Relaxed surfaces of H3Ni4 (Cmmm)

Miller indices refer to the conventional cell with roughly a = 5.2 Å, b = 7.3 Å, c = 2.6 Å. A slab's termination, or an adsorbate's site, needn't be the most stable one. Unless it was free, the lattice is the bulk crystal's, which may come from another functional.

A (110) slab (18 H and 24 Ni atoms), relaxed in r2SCAN with the first 18 atoms held:
42
Lattice="2.5638 0 0 0 8.9133 0 0 0 26.5599" pbc="T T F"
H 1.282 0.719 11.183
H 0 2.947 11.183
H 1.282 5.176 11.183
H 0 7.404 11.183
Ni 0 1.445 12.24
Ni 0 5.901 12.24
Ni 1.282 3.698 12.252
Ni 1.282 8.155 12.252
H 1.282 2.193 13.28
H 1.282 6.649 13.28
Ni 1.282 0.687 14.308
Ni 0 2.941 14.32
Ni 1.282 5.144 14.308
Ni 0 7.397 14.32
H 0 1.438 15.377
H 1.282 3.666 15.377
H 0 5.895 15.377
H 1.282 8.123 15.377
H 1.282 2.276 7.196
H 1.282 6.732 7.196
Ni 0 2.962 8.046
Ni 0 7.418 8.046
Ni 1.282 0.826 8.104
Ni 1.282 5.283 8.104
H 1.282 3.744 8.947
H 1.282 8.2 8.947
Ni 1.282 2.191 10.123
Ni 0 4.445 10.12
Ni 1.282 6.647 10.123
Ni 0 8.901 10.12
Ni 0 4.396 16.418
Ni 0 8.853 16.418
Ni 1.282 2.195 16.452
Ni 1.282 6.652 16.452
H 1.282 0.72 17.512
H 1.282 5.177 17.512
Ni 0 1.475 18.486
Ni 1.282 3.656 18.51
Ni 0 5.932 18.486
Ni 1.282 8.112 18.51
H 0 4.401 19.313
H 0 8.858 19.313

A (110) slab (18 H and 24 Ni atoms), relaxed in r2SCAN with the first 14 atoms held:
42
Lattice="2.5638 0 0 0 8.9133 0 0 0 25.5037" pbc="T T F"
H 1.282 0.719 11.183
H 0 2.947 11.183
H 1.282 5.176 11.183
H 0 7.404 11.183
Ni 0 1.445 12.24
Ni 0 5.901 12.24
Ni 1.282 3.698 12.252
Ni 1.282 8.155 12.252
H 1.282 2.193 13.28
H 1.282 6.649 13.28
Ni 1.282 0.687 14.308
Ni 0 2.941 14.32
Ni 1.282 5.144 14.308
Ni 0 7.397 14.32
H 1.282 2.188 7.226
H 0 4.455 7.247
H 1.282 6.645 7.226
H 0 8.911 7.247
Ni 1.282 0.737 8.033
Ni 0 2.937 8.024
Ni 1.282 5.193 8.033
Ni 0 7.393 8.024
H 1.282 3.683 9.064
H 1.282 8.139 9.064
Ni 1.282 2.192 10.12
Ni 0 4.446 10.131
Ni 1.282 6.648 10.12
Ni 0 8.903 10.131
H 0 1.397 15.321
H 0 5.854 15.321
H 1.282 3.691 15.381
H 1.282 8.148 15.381
Ni 1.282 2.199 16.446
Ni 0 4.403 16.431
Ni 1.282 6.656 16.446
Ni 0 8.86 16.431
H 1.282 0.619 17.659
H 1.282 5.076 17.659
Ni 1.282 3.536 18.449
Ni 1.282 7.993 18.449
Ni 0 1.473 18.453
Ni 0 5.93 18.453

A (010) slab (12 H and 16 Ni atoms, net moment 0.3 μB), relaxed in r2SCAN with the first 14 atoms held:
28
Lattice="2.5638 0 0 0 5.1255 0 0 0 26.7551" pbc="T T F"
H 1.282 1.281 10.65
Ni 0 2.563 10.636
H 1.282 3.844 10.65
Ni 0 0 10.664
Ni 1.282 1.257 12.473
H 0 2.563 12.473
Ni 1.282 3.869 12.473
Ni 0 0 14.282
H 1.282 1.281 14.296
Ni 0 2.563 14.31
H 1.282 3.844 14.296
H 0 0 16.119
Ni 1.282 1.306 16.119
Ni 1.282 3.819 16.119
H 1.282 1.281 6.788
H 1.282 3.845 6.788
Ni 0 0 7.076
Ni 0 2.563 7.106
H 0 0 8.836
Ni 1.282 1.313 8.825
Ni 1.282 3.812 8.825
H 1.282 1.285 17.928
Ni 0 2.563 17.892
H 1.282 3.84 17.928
Ni 0 0 18.002
Ni 1.282 1.325 19.701
Ni 1.282 3.801 19.701
H 0 2.563 20.132

A (021) slab (30 H and 40 Ni atoms), relaxed in r2SCAN:
70
Lattice="5.1255 0 0 0 8.9145 0 0 0 24.4662" pbc="T T F"
H 1.236 0.74 7.174
H 2.602 2.952 7.205
H 1.305 5.227 7.167
Ni 1.293 2.199 8.013
Ni 2.548 4.449 8.016
Ni 0.026 4.49 8.05
Ni 2.527 0.011 8.067
Ni 0.011 0.067 8.097
Ni 3.869 2.24 8.059
Ni 1.32 6.626 8.088
Ni 3.785 6.648 8.1
H 3.844 8.213 8.839
H 3.873 3.759 8.915
H 2.608 1.49 9.024
H 1.254 3.65 8.995
H 5.104 5.95 9.013
H 1.266 8.12 8.97
Ni 3.864 0.764 10.139
Ni 0.006 2.981 10.12
Ni 2.558 3.002 10.149
Ni 3.81 5.222 10.124
Ni 0.001 7.47 10.144
Ni 1.246 0.766 10.172
Ni 1.324 5.218 10.157
Ni 2.557 7.451 10.155
H 2.562 0.037 11.174
H 1.283 2.259 11.168
H 3.838 2.26 11.169
H 5.113 4.47 11.185
H 1.272 6.721 11.179
H 3.85 6.719 11.17
Ni 2.559 1.533 12.245
Ni 5.122 1.516 12.221
Ni 1.312 3.756 12.225
Ni 3.817 3.756 12.216
Ni 0.001 5.99 12.233
Ni 2.564 5.973 12.232
Ni 1.254 8.207 12.25
Ni 3.875 8.208 12.24
H 1.276 0.789 13.296
H 3.846 0.79 13.298
H 5.125 3.012 13.292
H 1.287 5.245 13.295
H 3.835 5.242 13.287
H 2.551 7.494 13.28
Ni 5.121 0.047 14.317
Ni 2.569 0.068 14.345
Ni 1.302 2.285 14.327
Ni 3.808 2.282 14.294
Ni 2.563 4.494 14.321
Ni 5.12 4.512 14.31
Ni 1.247 6.742 14.342
Ni 3.887 6.745 14.308
H 0.045 1.559 15.442
H 3.828 3.843 15.495
H 2.541 6.013 15.453
H 3.817 8.313 15.47
H 1.281 3.75 15.627
H 1.31 8.204 15.55
Ni 1.306 0.809 16.406
Ni 2.573 2.982 16.368
Ni 5.09 3.038 16.398
Ni 1.222 5.315 16.366
Ni 3.882 5.337 16.377
Ni 2.589 7.474 16.415
Ni 5.111 7.514 16.449
Ni 3.856 0.85 16.452
H 0.04 0.097 17.26
H 3.798 2.308 17.291
H 3.868 6.737 17.298

A (201) slab (36 H and 48 Ni atoms), relaxed in r2SCAN:
84
Lattice="7.2922 0 0 0 7.25 0 0 0 23.0776" pbc="T T F"
H 3.646 1.876 6.617
H 0 5.501 6.617
H 1.773 0.031 6.778
H 5.519 0.031 6.778
H 1.873 3.657 6.778
H 5.42 3.657 6.778
Ni 3.646 0.038 7.124
Ni 1.872 1.821 7.072
Ni 5.42 1.821 7.072
Ni 3.646 3.604 7.071
Ni 0 3.663 7.124
Ni 1.774 5.446 7.072
Ni 5.519 5.446 7.072
Ni 0 7.229 7.071
Ni 0 1.849 8.742
Ni 3.646 5.474 8.742
Ni 1.828 0.004 8.812
Ni 5.464 0.004 8.812
H 1.824 1.816 8.81
H 5.468 1.816 8.81
Ni 1.818 3.629 8.812
H 3.646 3.62 8.84
Ni 5.474 3.629 8.812
H 1.822 5.441 8.81
H 5.47 5.441 8.81
H 0 7.245 8.84
Ni 3.646 1.773 8.897
Ni 0 5.398 8.897
H 1.818 0 10.616
Ni 3.646 0.009 10.614
H 5.474 0 10.616
H 0 1.811 10.639
Ni 1.824 1.813 10.633
Ni 5.468 1.813 10.633
Ni 0 3.634 10.614
H 1.828 3.625 10.616
Ni 3.646 3.614 10.648
H 5.464 3.625 10.616
Ni 1.822 5.438 10.633
H 3.646 5.436 10.639
Ni 5.47 5.438 10.633
Ni 0 7.239 10.648
Ni 1.822 0.002 12.445
H 3.646 0.004 12.439
Ni 5.47 0.002 12.445
Ni 3.646 1.826 12.429
H 0 3.629 12.439
Ni 1.824 3.627 12.445
Ni 5.468 3.627 12.445
Ni 0 5.451 12.429
Ni 0 1.805 12.464
H 1.828 1.815 12.462
H 5.464 1.815 12.462
H 1.818 5.44 12.462
Ni 3.646 5.43 12.464
H 5.474 5.44 12.462
Ni 0 0.042 14.181
H 3.646 1.82 14.237
Ni 3.646 3.667 14.181
H 0 5.445 14.237
Ni 1.818 1.811 14.266
Ni 5.474 1.811 14.266
Ni 0 3.591 14.336
H 1.824 3.624 14.267
H 5.468 3.624 14.267
Ni 1.828 5.436 14.266
Ni 5.464 5.436 14.266
H 1.822 7.249 14.267
Ni 3.646 7.216 14.336
H 5.47 7.249 14.267
Ni 0 1.776 15.953
Ni 3.646 1.836 16.007
Ni 1.872 3.619 16.006
Ni 5.42 3.619 16.006
Ni 3.646 5.402 15.953
Ni 0 5.461 16.007
Ni 1.774 7.244 16.006
Ni 5.519 7.244 16.006
H 1.873 1.783 16.299
H 5.42 1.783 16.299
H 1.773 5.408 16.299
H 5.519 5.408 16.299
H 3.646 3.564 16.461
H 0 7.189 16.461
